Crystal record: Ge3As2Sb (C2/m)

Ge3As2Sb was built from Ge3As2P (C2/m; itself a constructed crystal) by replacing P by Sb.

We optimised the atoms and lattice with plane-wave HSE06+D3 in VASP, keeping the symmetry. We then ran r2SCAN (VASP) on the result. For comparison we relaxed it with r2SCAN+D3(BJ) (VASP) and the machine-learned potential PET-OMat-S+D3(BJ).

Computing times, on virtual CPUs of a shared Intel Xeon server
Method | k-points | One run
HSE06+D3 (VASP) | 3×3×2 | not given
r2SCAN+D3(BJ) (VASP) | 6×6×3 | not given
r2SCAN (VASP) | 6×6×3 | not given
TASK (GPAW) | 6×6×3 | 12 min on 4 CPUs
PET-OMat-S+D3(BJ) | n/a | under 1 s on 1 CPU
One run is the wall time to compute the 12-atom cell from scratch, at fixed geometry with those k-points, plus any analysis of its bands, orbitals and charges, which differs between methods. Semilocal runs correct the energies, forces and stresses of HSE06+D3 (VASP) for a coarse k-mesh, and a single run's time leaves them out.

Spin-orbit coupling is left out of the properties listed below, though the crystal holds Sb. HSE06+D3 (VASP): In tests on layered crystals, this functional mostly had a layer's own lattice within 1%, but put the layers 2 to 3% too far apart. The HSE06+D3 k-mesh is coarse, which can put its gap about 0.1 eV off.

The crystal is monoclinic (C2/m). Its primitive cell in extended XYZ format, in Å:
12
Lattice="0 -3.8873 0 -8.1351 1.9436 -0.6012 2.9031 0 -9.413" pbc="T T T"
Sb -0.483 -1.944 -6.683
Sb -4.749 0 -3.331
Ge -4.398 -1.944 -9.103
Ge -0.834 0 -0.911
Ge -3.04 -1.944 -2.954
Ge -2.192 0 -7.061
Ge -0.858 -1.944 -4.054
Ge -4.374 0 -5.96
As -5.581 -1.944 -6.928
As 0.349 0 -3.086
As -2.353 -1.944 -0.614
As -2.879 0 -9.4

Property | Method and value
Band gap (eV) | HSE06+D3 gives 0.62, r2SCAN+D3(BJ) gives 0.19, r2SCAN gives 0.37
Formation energy (eV/atom) | r2SCAN+D3(BJ) gives 0.002, PET-OMat-S+D3(BJ) gives 0.036
Volume per atom (Å³) | HSE06+D3 gives 25.37, r2SCAN+D3(BJ) gives 24.83, PET-OMat-S+D3(BJ) gives 24.29
Bulk modulus (GPa) | PET-OMat-S+D3(BJ) gives 38

At 0 K, PET-OMat-S+D3(BJ) finds no imaginary vibration in a supercell of 24 atoms.